Relaxed structures from a DFT study of these cases:
- an O vacancy near the interface of amorphous HfO2 on amorphous InGaZnO4
- an O vacancy with added H near the interface of amorphous HfO2 on amorphous InGaZnO4

They can include metastable forms and reference structures, such as a clean host or a free molecule. Learned potentials proposed many of the starting structures, and made any amorphous part.

A periodic cell (Ga20HHf40In20O159Zn20, charge +3), relaxed in r2SCAN:
260
Lattice="11 0 0 0 11 0 0 0 26.3517" pbc="T T T"
O 7.873 1.062 0.036
O 6.062 8.417 0.124
In 1.728 9.336 0.263
O 5.194 0.092 0.456
O 4.398 5.713 0.456
Ga 0.881 4.36 0.729
O 3.448 8.288 0.68
In 9.512 2.193 0.891
O 10.388 5.619 0.902
Zn 5.247 2.035 0.991
O 0.217 7.988 1.145
O 7.637 9.81 1.547
Zn 6.983 7.527 1.621
O 7.19 5.459 1.699
In 4.853 9.594 1.84
In 1.899 1.072 1.923
In 9.705 9.587 1.882
O 0.754 10.322 1.871
O 0.782 2.872 1.998
O 1.849 5.388 2.012
Zn 7.274 0.62 2.091
O 3.681 2.186 2.206
Ga 9.004 5.54 2.245
In 3.643 6.62 2.207
O 6.645 2.453 2.329
O 8.793 7.486 2.32
Ga 0.665 6.801 2.505
O 9.243 3.694 2.631
O 9.26 0.897 2.654
O 5.353 7.771 2.801
O 3.22 10.481 2.842
Zn 2.964 3.803 2.919
Zn 6.175 4.228 2.862
O 2.01 7.848 3.163
O 5.86 10.889 3.424
O 4.524 4.919 3.498
Ga 1.645 9.643 3.587
Zn 4.25 0.981 3.722
O 10.462 5.96 3.663
Zn 8.179 2.481 3.832
In 0.118 3.879 3.786
O 10.338 9.316 3.951
O 1.244 0.645 4.101
O 7.641 6.007 4.53
In 9.117 7.628 4.531
In 10.211 0.406 4.592
O 2.005 4.001 4.621
In 5.78 7.165 4.752
Ga 6.847 10.379 4.862
O 6.807 3.248 5.032
O 3.686 6.815 5.038
O 7.273 8.645 5.023
O 8.197 0.658 5.249
O 10.176 2.671 5.173
O 3.765 1.782 5.417
O 2.115 9.474 5.457
In 3.651 4.791 5.593
Ga 7.264 4.806 5.862
Zn 5.49 2.143 6.045
In 2.054 0.64 6.077
Ga 3.032 8.052 6.172
O 6.006 0.098 6.364
O 5.63 5.541 6.387
O 9.928 7.555 6.488
O -0.001 10.782 6.501
Zn 0.392 8.845 6.735
O 4.778 8.492 6.789
Ga 10.627 3.103 6.903
Ga 7.794 0.977 7.089
O 8.372 4.907 7.335
O 0.113 4.805 7.404
O 1.834 7.524 7.45
Ga 4.908 10.17 7.517
O 1.02 1.978 7.565
Ga 9.78 6.118 7.575
O 6.504 2.245 7.715
O 3.212 4.451 7.683
Zn 5.665 6.992 7.719
O 9.24 2.177 7.774
O 3.193 10.833 7.763
Zn 1.724 5.729 8.111
O 8.526 10.635 8.123
In 10.469 0.45 8.441
Zn 2.32 2.779 8.653
O 7.302 7.247 8.709
O 0.617 9.598 8.848
In 7.789 3.522 8.859
O 5.815 10.417 9.087
In 7.637 9.189 9.248
Ga 4.334 4.613 9.301
O 4.619 6.488 9.277
O 10.357 6.673 9.324
Ga 2.394 10.071 9.258
Zn 5.598 1.422 9.425
O 4.049 2.733 9.517
Ga 10.953 8.332 10.019
O 3.677 8.968 9.989
O 6.173 4.509 10.076
O 2.449 5.589 10.084
O 9.273 4.012 10.231
O 7.258 2.057 10.303
O 2.052 0.399 10.435
O 10.1 0.909 10.495
O 1.49 2.987 10.583
In 6.408 6.624 10.588
Ga 3.246 7.246 10.565
O 9.32 8.967 10.585
Ga 9.693 5.702 10.769
Ga 5.002 9.895 11.048
O 1.41 7.996 11.135
O 6.55 8.775 11.093
O 5.054 0.737 11.258
In 10.558 2.82 11.323
In 3.303 1.822 11.43
In 8.201 0.72 11.477
Ga 1.89 4.545 11.526
Zn 0.659 0.151 11.679
O 8.248 6.331 11.691
Zn 6.619 3.313 11.777
O 0.071 5.069 11.843
O 4.601 6.789 11.922
O 3.604 3.946 12.018
In 8.685 8.422 12.538
O 10.937 9.739 12.69
O 4.344 9.499 12.759
Ga 4.428 5.271 12.935
O 7.514 2.062 13.012
Ga 0.99 8.233 12.988
O 8.072 10.454 13.042
O 10.661 1.619 13.064
O 2.485 0.964 13.199
O 6.15 4.585 13.229
O 2.115 6.547 13.337
O 10.416 7.237 13.419
O 1.345 3.798 13.515
Zn 5.586 8.293 13.455
Zn 7.693 5.814 13.749
H 9.408 3.72 13.892
O 7.29 7.669 13.853
Zn 9.995 10.799 13.939
Hf 0.421 5.543 13.957
Zn 3.286 10.332 14.064
O 9.497 4.606 14.29
Hf 1.311 2.018 14.431
O 1.857 8.789 14.609
Hf 7.187 0.93 14.666
O 4.128 5.427 14.785
O 5.471 2.255 15.166
Hf 2.96 7.141 15.238
O 4.692 8.146 15.278
O 0.47 0.223 15.417
Hf 5.625 4.223 15.445
O 8.74 10.841 15.446
O 7.379 5.129 15.668
O 5.839 10.782 15.711
O 8.227 2.299 15.774
O 1.273 5.909 15.786
O 2.7 2.542 15.856
O 10.961 2.702 15.943
O 3.12 10.719 15.963
Hf 9.002 4.018 16.389
Hf 9.867 1.052 16.561
Hf 4.355 1.214 16.57
Hf 1.29 9.76 16.663
Hf 5.784 8.986 16.775
O 7.482 8.055 16.956
O 2.412 7.909 17.094
O 10.698 8.158 17.095
O 5.359 4.334 17.38
O 10.762 4.585 17.44
Hf 1.619 3.332 17.467
Hf 0.768 6.567 17.731
O 10.448 10.601 17.84
O 5.031 7.406 17.932
O 5.732 1.48 18.021
O 8.21 4.643 18.058
O 9.307 2.151 18.199
Hf 8.992 8.76 18.179
O 3.337 2.268 18.256
Hf 6.674 6.118 18.26
O 2.169 10.33 18.308
O 5.044 9.942 18.478
O 2.077 5.067 18.562
O 7.957 10.475 18.556
O 0.87 2.11 18.759
Hf 3.517 8.528 19.046
Hf 5.106 3.215 19.168
O 8.084 7.188 19.235
Hf 9.887 3.917 19.352
O 10.597 6.034 19.402
O 1.616 7.647 19.533
Hf 9.602 0.568 19.614
Hf 2.474 0.858 19.722
Hf 6.256 0.286 19.752
O 5.786 5.285 19.782
O 9.982 8.776 19.981
O 6.753 2.477 20.129
O 4.468 1.278 20.356
Hf 1.44 5.72 20.51
O 0.398 0.181 20.599
O 8.634 4.803 20.585
O 2.91 9.926 20.586
O 9.622 2.303 20.734
O 4.205 7.607 20.663
O 4.058 3.846 20.802
O 0.437 4.042 20.807
O 8.102 0.204 20.918
Hf 9.264 6.734 20.974
Hf 0.686 9.148 21.108
O 2.196 1.975 21.423
O 5.95 9.957 21.417
Hf 7.504 3.505 21.705
Hf 4.684 5.72 21.666
O 0.215 7.008 21.764
Hf 0.311 2.23 21.924
O 7.875 7.868 21.86
O 2.578 5.962 22.084
Hf 4.08 2.338 22.343
O 6.541 5.188 22.314
Hf 4.136 9.228 22.275
Hf 7.838 9.81 22.4
O 10.111 9.538 22.547
O 2.058 8.711 22.594
O 4.001 0.219 22.833
O 6.128 2.401 22.837
O 8.999 5.744 22.892
O 5.087 7.397 23.081
O 8.679 2.94 23.249
O 4.166 4.289 23.234
O 0.584 0.817 23.46
O 0.384 3.402 23.54
Hf 1.525 7.009 23.541
Hf 7.259 6.744 23.579
O 8.521 0.122 23.979
O 7.245 8.779 24.122
O 3.238 2.11 24.29
Hf 9.683 4.44 24.364
Hf 10.377 10.425 24.398
O 6.116 0.306 24.544
O 3.949 9.265 24.5
Hf 7.268 2.022 24.587
O 0.094 6.029 24.637
O 2.956 6.358 24.745
Hf 4.115 0.245 24.874
O 5.889 5.858 24.889
O 0.616 8.629 24.902
Hf 1.194 2.065 25.024
Hf 4.011 4.365 25.21
O 8.474 6.344 25.298
Hf 4.591 7.438 25.343
O 8.237 3.612 25.624
O 5.566 3.045 25.696
Hf 7.261 10.043 25.806
O 10.781 0.804 25.922
O 10.742 3.357 25.938
Hf 10.145 7.282 25.905
O 9.292 9.259 25.91
O 2.263 3.697 26.015
O 2.378 0.398 26.121
Zn 6.903 4.898 26.239

A periodic cell (Ga20HHf40In20O159Zn20, charge +3), relaxed in r2SCAN:
260
Lattice="11 0 0 0 11 0 0 0 26.3517" pbc="T T T"
O 7.982 1.024 0.067
O 6.155 8.386 0.109
In 1.806 9.289 0.326
O 5.242 0.087 0.484
O 4.509 5.692 0.456
Ga 0.945 4.325 0.729
O 3.547 8.263 0.68
O 10.408 5.553 0.828
In 9.615 2.153 0.927
Zn 5.276 2.024 1.023
O 0.281 7.921 1.138
O 7.686 9.791 1.541
Zn 7.017 7.479 1.618
O 7.243 5.428 1.656
In 1.925 1.051 1.935
In 9.746 9.542 1.876
In 4.904 9.591 1.862
O 0.783 10.29 1.882
O 0.791 2.848 1.999
O 1.895 5.382 1.989
Zn 7.321 0.615 2.082
O 3.697 2.179 2.218
Ga 9.058 5.508 2.203
In 3.695 6.606 2.183
O 8.834 7.455 2.295
O 6.655 2.447 2.384
Ga 0.728 6.786 2.536
O 9.262 3.667 2.632
O 9.288 0.87 2.666
O 5.398 7.76 2.79
Zn 6.204 4.255 2.868
O 3.236 10.467 2.853
Zn 3.009 3.792 2.951
O 2.06 7.861 3.147
O 5.882 10.886 3.42
O 4.544 4.954 3.507
O 10.49 5.936 3.632
Ga 1.651 9.645 3.606
Zn 4.266 0.961 3.733
In 0.126 3.849 3.794
Zn 8.157 2.501 3.869
O 10.338 9.303 3.95
O 1.213 0.67 4.093
O 7.621 6.021 4.508
In 9.096 7.624 4.501
In 10.173 0.4 4.592
O 2.01 4.037 4.608
In 5.761 7.211 4.765
Ga 6.828 10.405 4.896
O 7.263 8.67 5.033
O 6.78 3.283 5.077
O 3.66 6.892 5.052
O 10.146 2.705 5.198
O 8.155 0.707 5.264
O 3.72 1.777 5.389
O 2.048 9.512 5.47
In 3.62 4.876 5.604
Ga 7.227 4.861 5.871
In 1.977 0.719 6.079
Zn 5.401 2.22 6.051
Ga 2.971 8.102 6.202
O 5.954 0.141 6.378
O 5.606 5.635 6.374
O 9.88 7.594 6.455
O 10.923 10.828 6.505
Zn 0.326 8.896 6.736
O 4.701 8.585 6.812
Ga 10.536 3.176 6.936
Ga 7.677 1.057 7.098
O 8.266 5.007 7.384
O -0.001 4.875 7.46
O 1.749 7.585 7.469
Ga 4.81 10.263 7.536
O 0.905 2.033 7.596
O 3.17 4.582 7.635
Ga 9.687 6.204 7.586
O 6.358 2.303 7.746
Zn 5.536 7.055 7.724
O 9.099 2.28 7.765
O 3.089 10.912 7.751
Zn 1.651 5.751 8.085
O 8.389 10.719 8.158
In 10.328 0.541 8.427
O 7.132 7.375 8.758
In 7.628 3.599 8.871
O 0.478 9.729 8.887
Zn 2.038 2.495 9.021
O 5.662 10.53 9.144
Ga 4.123 4.68 9.284
O 4.43 6.589 9.266
O 10.096 6.862 9.325
In 7.469 9.305 9.321
Ga 2.258 10.187 9.257
Zn 5.444 1.548 9.489
O 3.858 2.821 9.597
O 3.522 9.07 9.968
O 5.977 4.585 10.058
O 2.308 5.625 10.117
Ga 10.759 8.494 10.065
O 2.021 0.672 10.303
O 7.133 2.132 10.338
O 8.974 4.171 10.345
O 10.023 1.142 10.447
Ga 3.046 7.333 10.513
In 6.176 6.694 10.56
Ga 9.382 5.903 10.732
O 9.136 9.147 10.67
O 1.244 3.13 10.756
Ga 4.799 10.037 11.044
O 1.266 8.075 11.056
O 6.31 8.846 11.183
O 4.942 0.858 11.345
In 8.209 0.822 11.468
In 10.303 3.061 11.488
Zn 0.635 0.523 11.635
In 3.248 2 11.584
Ga 1.679 4.718 11.648
O 7.966 6.518 11.727
Zn 6.582 3.388 11.816
O 10.792 5.341 11.789
O 4.409 6.853 11.943
O 3.376 4.05 12.139
In 8.344 8.52 12.599
O 0.096 10.007 12.595
O 3.974 9.615 12.687
Ga 0.898 8.398 12.919
O 10.531 1.68 13.029
O 7.499 2.147 13.048
Ga 4.337 5.319 12.963
O 7.894 10.529 12.981
Zn 5.268 8.341 13.232
O 2.295 1.243 13.278
O 6.003 4.59 13.269
O 1.8 6.675 13.275
O 10.186 7.592 13.311
O 0.925 4.022 13.469
Hf 10.897 5.775 13.819
Zn 7.338 5.928 13.806
Zn 10.068 10.848 13.908
O 6.945 7.793 14.037
Zn 3.057 10.562 14.025
O 9.062 5.157 14.373
Hf 1.062 2.287 14.536
Hf 7.118 0.878 14.59
O 1.638 8.856 14.677
O 3.829 5.389 14.756
Hf 2.773 7.189 15.109
O 4.512 8.041 15.062
O 5.279 1.976 15.298
O 8.76 10.822 15.315
O 0.448 0.455 15.497
O 5.968 10.469 15.522
Hf 4.968 3.935 15.642
O 10.364 2.841 15.664
H 1.381 4.894 15.716
O 1.062 5.83 15.675
O 2.328 3.155 15.853
Hf 8.638 3.954 15.942
O 3.006 10.803 15.918
O 7.901 2.103 15.995
O 6.706 4.86 16.06
Hf 5.964 8.564 16.359
Hf 9.724 1.076 16.549
Hf 1.256 9.822 16.673
Hf 4.679 0.53 16.812
O 7.775 7.878 16.827
O 2.485 7.733 17.061
O 10.838 8.088 17.131
O 4.418 3.887 17.48
O 0.488 4.356 17.631
O 8.85 4.789 17.656
O 5.343 7.174 17.731
O 10.516 10.56 17.739
Hf 0.883 6.461 17.79
O 4.954 9.704 17.821
Hf 2.298 3.407 17.854
Hf 7.081 6.021 18.02
Hf 9.123 8.718 18.144
O 6.057 1.256 18.155
O 3.535 1.683 18.201
O 9.469 1.962 18.334
O 2.225 10.139 18.343
O 8.088 10.402 18.632
O 2.449 5.338 18.77
Hf 3.66 8.335 18.898
O 1.182 2.148 18.965
Hf 5.362 2.974 19.191
Hf 10.29 3.681 19.181
O 6.312 4.739 19.205
O 8.284 7.131 19.229
O 10.76 6.024 19.397
O 1.694 7.726 19.608
Hf 9.887 0.374 19.674
Hf 2.693 0.657 19.772
Hf 6.641 0.297 19.943
O 10.079 9.007 19.941
O 7.051 2.315 20.272
O 8.859 4.563 20.337
O 4.742 1.226 20.445
O 3.477 9.788 20.427
O 4.339 7.253 20.463
O 0.733 0.045 20.641
Hf 1.586 5.784 20.576
O 9.962 2.147 20.752
O 4.339 3.81 20.763
O 0.653 4.054 20.813
Hf 9.365 6.445 20.911
O 8.396 0.127 21.037
Hf 0.752 9.026 21.099
O 2.468 1.903 21.442
O 6.214 9.832 21.428
Hf 7.787 3.517 21.732
Hf 4.704 5.656 21.738
O 0.249 6.981 21.792
Hf 0.586 2.22 21.911
O 8.151 7.714 21.895
O 6.638 5.198 22.09
O 2.655 5.912 22.206
Hf 4.346 9.209 22.245
Hf 4.293 2.278 22.359
Hf 8.099 9.657 22.431
O 2.247 8.674 22.491
O 10.255 9.467 22.606
O 4.199 0.15 22.836
O 9.011 5.374 22.754
O 6.328 2.438 22.888
O 5.192 7.346 23.037
O 8.892 2.779 23.276
O 4.26 4.224 23.258
O 0.728 0.774 23.478
Hf 7.349 6.644 23.521
O 0.57 3.365 23.558
Hf 1.645 7.045 23.588
O 8.632 0.017 24.038
O 7.339 8.681 24.105
O 3.382 2.034 24.313
Hf 9.818 4.346 24.369
Hf 10.526 10.402 24.433
O 4.06 9.205 24.492
O 6.221 0.272 24.587
Hf 7.44 1.942 24.574
O 0.184 6.006 24.574
O 5.981 5.797 24.845
O 3.045 6.347 24.788
Hf 4.22 0.177 24.906
O 0.748 8.61 24.917
Hf 1.323 2.014 25.035
O 8.613 6.287 25.141
Hf 4.09 4.327 25.238
Hf 4.712 7.407 25.338
O 8.324 3.573 25.594
O 5.648 3.061 25.767
Hf 7.377 9.989 25.797
O 10.895 0.762 25.949
O 10.841 3.286 25.934
Hf 10.23 7.227 25.872
O 9.395 9.198 25.92
O 2.356 3.654 26.046
O 2.469 0.335 26.14
Zn 6.913 4.76 26.235

A periodic cell (Ga20HHf40In20O159Zn20, charge +3), relaxed in r2SCAN:
260
Lattice="11 0 0 0 11 0 0 0 26.3517" pbc="T T T"
O 7.875 1.04 0.034
O 6.063 8.398 0.125
In 1.728 9.315 0.268
O 5.186 0.081 0.458
O 4.404 5.696 0.457
Ga 0.882 4.343 0.73
O 3.451 8.27 0.681
In 9.51 2.183 0.893
O 10.38 5.595 0.897
Zn 5.24 2.023 1.001
O 0.22 7.967 1.145
O 7.634 9.797 1.545
Zn 6.981 7.52 1.636
O 7.187 5.451 1.712
In 4.849 9.583 1.843
In 1.896 1.06 1.926
In 9.705 9.582 1.88
O 0.755 10.308 1.869
O 0.771 2.857 1.994
O 1.845 5.374 2.014
Zn 7.274 0.612 2.086
O 3.675 2.18 2.208
Ga 9.003 5.53 2.25
In 3.645 6.604 2.21
O 6.644 2.447 2.328
O 8.798 7.48 2.314
Ga 0.669 6.792 2.513
O 9.264 0.877 2.64
O 9.239 3.683 2.636
O 5.348 7.765 2.807
O 3.217 10.471 2.846
Zn 2.972 3.791 2.943
Zn 6.172 4.22 2.888
O 2.013 7.841 3.164
O 5.857 10.887 3.417
O 4.516 4.922 3.51
Ga 1.641 9.635 3.594
Zn 4.245 0.97 3.724
O 10.458 5.954 3.662
Zn 8.171 2.478 3.837
In 0.119 3.874 3.781
O 10.339 9.318 3.95
O 1.245 0.647 4.096
O 7.629 6.027 4.533
In 9.111 7.636 4.528
In 10.211 0.413 4.586
O 2 4.002 4.632
In 5.767 7.185 4.768
Ga 6.849 10.395 4.857
O 6.793 3.272 5.018
O 7.272 8.661 5.019
O 3.671 6.825 5.056
O 8.192 0.687 5.232
O 10.181 2.676 5.174
O 3.759 1.789 5.407
O 2.099 9.477 5.464
In 3.63 4.807 5.621
Ga 7.254 4.823 5.862
Zn 5.477 2.166 6.04
In 2.047 0.661 6.08
Ga 3.023 8.064 6.192
O 6.008 0.12 6.354
O 5.619 5.553 6.393
O 9.929 7.58 6.48
O 10.996 10.811 6.497
Zn 0.39 8.872 6.737
O 4.781 8.506 6.781
Ga 10.627 3.128 6.902
Ga 7.79 1.009 7.079
O 8.365 4.935 7.33
O 0.107 4.83 7.403
O 1.829 7.55 7.48
Ga 4.915 10.187 7.508
O 1.014 2.005 7.578
Ga 9.777 6.144 7.567
O 6.494 2.275 7.704
O 3.188 4.478 7.711
Zn 5.654 7.002 7.726
O 3.201 10.845 7.743
O 9.226 2.212 7.76
Zn 1.709 5.754 8.147
O 8.528 10.664 8.106
In 10.462 0.493 8.437
Zn 2.274 2.8 8.725
O 7.299 7.268 8.699
O 0.625 9.656 8.85
In 7.777 3.556 8.856
O 5.827 10.439 9.072
In 7.65 9.209 9.228
Ga 4.3 4.64 9.344
O 4.611 6.514 9.288
O 10.365 6.718 9.306
Ga 2.409 10.108 9.255
Zn 5.597 1.453 9.418
O 4.04 2.758 9.528
Ga 10.96 8.378 10.01
O 3.687 8.995 9.978
O 6.163 4.536 10.108
O 2.46 5.592 10.135
O 9.262 4.066 10.216
O 7.258 2.095 10.29
O 2.095 0.474 10.399
O 10.085 0.986 10.479
O 1.466 3.036 10.647
In 6.414 6.651 10.586
Ga 3.241 7.274 10.569
O 9.332 9.021 10.577
Ga 9.676 5.758 10.746
Ga 5.016 9.917 11.028
O 1.425 8.018 11.099
O 6.57 8.808 11.085
O 5.077 0.752 11.245
In 8.179 0.723 11.441
In 3.344 1.867 11.442
In 10.511 2.896 11.369
Zn 0.665 0.252 11.604
Ga 1.884 4.582 11.618
O 8.25 6.402 11.671
Zn 6.661 3.36 11.802
O 0.023 5.141 11.866
O 4.617 6.822 11.932
O 3.638 3.977 12.032
In 8.642 8.437 12.516
O 0.055 9.832 12.645
O 4.343 9.511 12.731
Ga 4.498 5.29 12.926
O 10.729 1.633 13.036
O 7.477 2.034 12.989
Ga 1.025 8.293 12.96
O 8.125 10.471 13.022
O 2.568 1.056 13.234
O 6.212 4.625 13.287
O 2.071 6.636 13.34
O 1.343 3.892 13.508
O 10.418 7.4 13.457
Zn 5.55 8.279 13.45
Zn 7.745 5.873 13.938
O 7.267 7.705 13.875
Zn 10.043 10.829 13.884
Hf 0.282 5.601 13.963
Zn 3.307 10.39 14.006
Hf 1.321 2.099 14.398
O 9.471 5.027 14.58
O 1.876 8.858 14.621
Hf 7.233 0.945 14.664
O 4.092 5.442 14.757
O 5.517 2.255 15.16
Hf 2.913 7.133 15.203
O 4.646 8.161 15.267
O 0.538 0.279 15.402
O 8.804 10.842 15.412
Hf 5.561 4.23 15.457
O 5.887 10.786 15.728
O 8.283 2.303 15.767
O 1.248 5.92 15.781
O 2.728 2.558 15.857
O 10.977 2.712 15.934
O 7.223 5.203 15.868
O 3.2 10.748 15.938
H 10.1 7.764 15.98
Hf 9.06 4.056 16.299
Hf 9.912 1.03 16.559
Hf 4.424 1.251 16.576
Hf 1.466 9.862 16.574
Hf 5.763 8.97 16.752
O 10.427 7.904 16.884
O 7.455 8.016 16.935
O 2.322 7.924 17.078
O 5.229 4.234 17.378
Hf 1.64 3.275 17.469
O 10.805 4.511 17.481
Hf 0.815 6.466 17.757
O 10.459 10.474 17.782
O 5.007 7.358 17.89
O 5.763 1.45 18.044
O 8.27 4.587 18.05
O 9.315 2.021 18.236
Hf 6.688 6.037 18.154
Hf 8.893 8.723 18.22
O 3.352 2.232 18.274
O 2.264 10.323 18.29
O 5.065 9.89 18.488
O 2.09 5.055 18.552
O 7.922 10.418 18.567
O 0.886 1.999 18.706
Hf 3.534 8.487 19.036
Hf 5.112 3.187 19.191
O 8.038 7.129 19.227
Hf 9.861 3.837 19.325
O 10.589 6.009 19.392
O 1.612 7.605 19.518
Hf 9.636 0.485 19.612
Hf 2.496 0.815 19.727
O 5.804 5.22 19.72
Hf 6.265 0.257 19.772
O 9.99 8.731 19.945
O 6.766 2.436 20.155
O 4.481 1.249 20.374
Hf 1.423 5.685 20.536
O 0.437 0.117 20.584
O 8.647 4.741 20.587
O 2.924 9.876 20.586
O 9.65 2.227 20.738
O 4.212 7.561 20.652
O 4.047 3.83 20.808
O 0.448 3.99 20.764
O 8.118 0.149 20.91
Hf 9.249 6.67 20.962
Hf 0.692 9.102 21.111
O 2.202 1.948 21.42
O 5.954 9.927 21.434
Hf 4.685 5.693 21.642
Hf 7.499 3.477 21.72
O 0.204 6.959 21.763
Hf 0.32 2.2 21.926
O 7.892 7.839 21.856
O 2.575 5.934 22.093
O 6.536 5.172 22.291
Hf 4.138 9.201 22.279
Hf 4.076 2.315 22.352
Hf 7.843 9.778 22.407
O 10.126 9.509 22.534
O 2.056 8.673 22.593
O 3.997 0.19 22.837
O 6.119 2.38 22.851
O 8.988 5.701 22.886
O 5.085 7.371 23.078
O 4.168 4.269 23.236
O 8.669 2.91 23.266
O 0.591 0.791 23.459
O 0.379 3.382 23.532
Hf 7.255 6.717 23.574
Hf 1.526 6.979 23.555
O 8.525 0.08 23.98
O 7.243 8.744 24.123
O 3.237 2.086 24.291
Hf 9.677 4.415 24.373
Hf 10.383 10.399 24.396
O 6.117 0.279 24.547
O 3.947 9.24 24.502
Hf 7.253 2.007 24.605
O 0.087 6.005 24.638
O 2.957 6.337 24.753
Hf 4.114 0.22 24.878
O 5.89 5.83 24.886
O 0.618 8.602 24.904
Hf 1.193 2.043 25.025
Hf 4.014 4.346 25.211
O 8.473 6.318 25.29
Hf 4.596 7.418 25.346
O 8.234 3.594 25.643
O 5.563 3.019 25.696
Hf 7.266 10.019 25.805
O 10.778 0.781 25.914
O 10.744 3.335 25.935
Hf 10.142 7.259 25.911
O 9.294 9.235 25.911
O 2.262 3.679 26.012
O 2.375 0.379 26.121
Zn 6.909 4.894 26.252
